Relaxed surfaces of HfMgAgB3 (R-3m)

Miller indices refer to the conventional cell with roughly a = 3.1 Å, c = 51.8 Å. A slab's termination, or an adsorbate's site, needn't be the most stable one. Unless it was free, the lattice is the bulk crystal's, which may come from another functional.

A (0001) slab (2 Ag, 6 B, 2 Hf and 2 Mg atoms), relaxed in r2SCAN:
12
Lattice="3.1082 0 0 -1.5541 2.6918 0 0 0 29.8949" pbc="T T F"
Ag 0 0 7.583
Mg 0 1.795 9.745
B 0 0 11.454
B 1.554 0.897 11.46
Hf 0 1.795 13.199
B 0 0 14.946
B 1.554 0.897 14.948
Hf 0 1.795 16.696
B 0 0 18.435
B 1.554 0.897 18.441
Mg 0 1.795 20.15
Ag 1.554 0.897 22.312
